Relaxed structures: Cu3N

In Cu3N, every N atom was replaced by C, O, P or As. Each began in the structure of Cu3N, and the atoms and the lattice relaxed within its symmetry.

Cu3N (P6322), relaxed in r2SCAN (our DFT code):
{"group": "P6_322", "cell": {"a": 4.761, "c": 4.408}, "sites": [["Cu", "6g", 0, 0.313, 0], ["N", "2c", "1/3", "2/3", 0.25]]}

Cu3N (P6322), relaxed in LDA (VASP):
{"group": "P6_322", "cell": {"a": 4.686, "c": 4.332}, "sites": [["Cu", "6g", 0, 0.3121, 0], ["N", "2c", "1/3", "2/3", 0.25]]}

Cu3N (P6322), relaxed in SG4 (VASP):
{"group": "P6_322", "cell": {"a": 4.729, "c": 4.409}, "sites": [["Cu", "6g", 0, 0.3151, 0], ["N", "2c", "1/3", "2/3", 0.25]]}

Cu3N (P6322), relaxed in vdW-DF-C09 (SIESTA):
{"group": "P6_322", "cell": {"a": 4.728, "c": 4.418}, "sites": [["Cu", "6g", 0, 0.3122, 0], ["N", "2c", "1/3", "2/3", 0.25]]}

Cu3C (P6322), relaxed in PBEsol (our DFT code):
{"group": "P6_322", "cell": {"a": 4.638, "c": 4.592}, "sites": [["C", "2c", "1/3", "2/3", 0.25], ["Cu", "6g", 0, 0.3245, 0]]}

Cu3C (P6322), relaxed in LDA (VASP):
{"group": "P6_322", "cell": {"a": 4.597, "c": 4.542}, "sites": [["C", "2c", "1/3", "2/3", 0.25], ["Cu", "6g", 0, 0.3221, 0]]}

Cu3C (P6322), relaxed in SG4 (VASP):
{"group": "P6_322", "cell": {"a": 4.641, "c": 4.604}, "sites": [["C", "2c", "1/3", "2/3", 0.25], ["Cu", "6g", 0, 0.3251, 0]]}

Cu3C (P6322), relaxed in HSE06 (our DFT code):
{"group": "P6_322", "cell": {"a": 4.669, "c": 4.819}, "sites": [["C", "2c", "1/3", "2/3", 0.25], ["Cu", "6g", 0, 0.3407, 0]]}

Cu3C (P6322), relaxed in vdW-DF-C09 (SIESTA):
{"group": "P6_322", "cell": {"a": 4.662, "c": 4.544}, "sites": [["C", "2c", "1/3", "2/3", 0.25], ["Cu", "6g", 0, 0.3199, 0]]}

Cu3O (P6322), unstable to distortion according to a learned potential, relaxed in r2SCAN (our DFT code):
{"group": "P6_322", "cell": {"a": 4.975, "c": 4.162}, "sites": [["Cu", "6g", 0, 0.2868, 0], ["O", "2c", "1/3", "2/3", 0.25]]}

Cu3O (P6322), unstable to distortion according to a learned potential, relaxed in PBEsol (our DFT code):
{"group": "P6_322", "cell": {"a": 4.941, "c": 4.157}, "sites": [["Cu", "6g", 0, 0.2888, 0], ["O", "2c", "1/3", "2/3", 0.25]]}

Cu3O (P6322), unstable to distortion according to a learned potential, relaxed in LDA (VASP):
{"group": "P6_322", "cell": {"a": 4.89, "c": 4.101}, "sites": [["Cu", "6g", 0, 0.2887, 0], ["O", "2c", "1/3", "2/3", 0.25]]}

Cu3O (P6322), unstable to distortion according to a learned potential, relaxed in SG4 (VASP):
{"group": "P6_322", "cell": {"a": 4.942, "c": 4.176}, "sites": [["Cu", "6g", 0, 0.2897, 0], ["O", "2c", "1/3", "2/3", 0.25]]}

Cu3O (P6322), unstable to distortion according to a learned potential, relaxed in HSE06 (our DFT code):
{"group": "P6_322", "cell": {"a": 4.998, "c": 4.233}, "sites": [["Cu", "6g", 0, 0.2918, 0], ["O", "2c", "1/3", "2/3", 0.25]]}

Cu3O (P6322), unstable to distortion according to a learned potential, relaxed in vdW-DF-C09 (SIESTA):
{"group": "P6_322", "cell": {"a": 4.932, "c": 4.199}, "sites": [["Cu", "6g", 0, 0.2905, 0], ["O", "2c", "1/3", "2/3", 0.25]]}

Cu3P (P6322), unstable to distortion according to a learned potential, relaxed in r2SCAN (our DFT code):
{"group": "P6_322", "cell": {"a": 5.398, "c": 4.402}, "sites": [["Cu", "6g", 0, 0.2658, 0], ["P", "2c", "1/3", "2/3", 0.25]]}

Cu3P (P6322), unstable to distortion according to a learned potential, relaxed in PBEsol (our DFT code):
{"group": "P6_322", "cell": {"a": 5.386, "c": 4.334}, "sites": [["Cu", "6g", 0, 0.2658, 0], ["P", "2c", "1/3", "2/3", 0.25]]}

Cu3P (P6322), unstable to distortion according to a learned potential, relaxed in LDA (VASP):
{"group": "P6_322", "cell": {"a": 5.353, "c": 4.269}, "sites": [["Cu", "6g", 0, 0.2641, 0], ["P", "2c", "1/3", "2/3", 0.25]]}

Cu3P (P6322), unstable to distortion according to a learned potential, relaxed in SG4 (VASP):
{"group": "P6_322", "cell": {"a": 5.379, "c": 4.353}, "sites": [["Cu", "6g", 0, 0.2672, 0], ["P", "2c", "1/3", "2/3", 0.25]]}

Cu3P (P6322), unstable to distortion according to a learned potential, relaxed in HSE06 (our DFT code):
{"group": "P6_322", "cell": {"a": 5.381, "c": 4.6}, "sites": [["Cu", "6g", 0, 0.2724, 0], ["P", "2c", "1/3", "2/3", 0.25]]}

Cu3P (P6322), unstable to distortion according to a learned potential, relaxed in vdW-DF-C09 (SIESTA):
{"group": "P6_322", "cell": {"a": 5.465, "c": 4.231}, "sites": [["Cu", "6g", 0, 0.2631, 0], ["P", "2c", "1/3", "2/3", 0.25]]}

Cu3As (P6322), unstable to distortion according to a learned potential, relaxed in r2SCAN (our DFT code):
{"group": "P6_322", "cell": {"a": 5.707, "c": 4.229}, "sites": [["As", "2c", "1/3", "2/3", 0.25], ["Cu", "6g", 0, 0.2513, 0]]}

Cu3As (P6322), unstable to distortion according to a learned potential, relaxed in PBEsol (our DFT code):
{"group": "P6_322", "cell": {"a": 5.713, "c": 4.134}, "sites": [["As", "2c", "1/3", "2/3", 0.25], ["Cu", "6g", 0, 0.2516, 0]]}

Cu3As (P6322), unstable to distortion according to a learned potential, relaxed in LDA (VASP):
{"group": "P6_322", "cell": {"a": 5.674, "c": 4.074}, "sites": [["As", "2c", "1/3", "2/3", 0.25], ["Cu", "6g", 0, 0.2506, 0]]}

Cu3As (P6322), unstable to distortion according to a learned potential, relaxed in SG4 (VASP):
{"group": "P6_322", "cell": {"a": 5.721, "c": 4.13}, "sites": [["As", "2c", "1/3", "2/3", 0.25], ["Cu", "6g", 0, 0.2526, 0]]}

Cu3As (P6322), unstable to distortion according to a learned potential, relaxed in HSE06 (our DFT code):
{"group": "P6_322", "cell": {"a": 5.648, "c": 4.479}, "sites": [["As", "2c", "1/3", "2/3", 0.25], ["Cu", "6g", 0, 0.2574, 0]]}

Cu3As (P6322), unstable to distortion according to a learned potential, relaxed in vdW-DF-C09 (SIESTA):
{"group": "P6_322", "cell": {"a": 5.796, "c": 4.058}, "sites": [["As", "2c", "1/3", "2/3", 0.25], ["Cu", "6g", 0, 0.2493, 0]]}

Cu3O (P6322), held on the lattice of Cu3N, relaxed in r2SCAN (our DFT code):
{"group": "P6_322", "cell": {"a": 4.762, "c": 4.405}, "sites": [["Cu", "6g", 0, 0.2911, 0], ["O", "2c", "1/3", "2/3", 0.25]]}

Cu3O (P6322), held on the lattice of Cu3N, relaxed in PBEsol (our DFT code):
{"group": "P6_322", "cell": {"a": 4.73, "c": 4.388}, "sites": [["Cu", "6g", 0, 0.293, 0], ["O", "2c", "1/3", "2/3", 0.25]]}

Cu3O (P6322), held on the lattice of Cu3N, relaxed in LDA (VASP):
{"group": "P6_322", "cell": {"a": 4.686, "c": 4.332}, "sites": [["Cu", "6g", 0, 0.2926, 0], ["O", "2c", "1/3", "2/3", 0.25]]}

Cu3O (P6322), held on the lattice of Cu3N, relaxed in SG4 (VASP):
{"group": "P6_322", "cell": {"a": 4.73, "c": 4.408}, "sites": [["Cu", "6g", 0, 0.2939, 0], ["O", "2c", "1/3", "2/3", 0.25]]}

Cu3O (P6322), held on the lattice of Cu3N, relaxed in HSE06 (our DFT code):
{"group": "P6_322", "cell": {"a": 5.15, "c": 4.987}, "sites": [["Cu", "6g", 0, 0.3035, 0], ["O", "2c", "1/3", "2/3", 0.25]]}

Cu3O (P6322), held on the lattice of Cu3N, relaxed in vdW-DF-C09 (SIESTA):
{"group": "P6_322", "cell": {"a": 4.729, "c": 4.418}, "sites": [["Cu", "6g", 0, 0.2944, 0], ["O", "2c", "1/3", "2/3", 0.25]]}
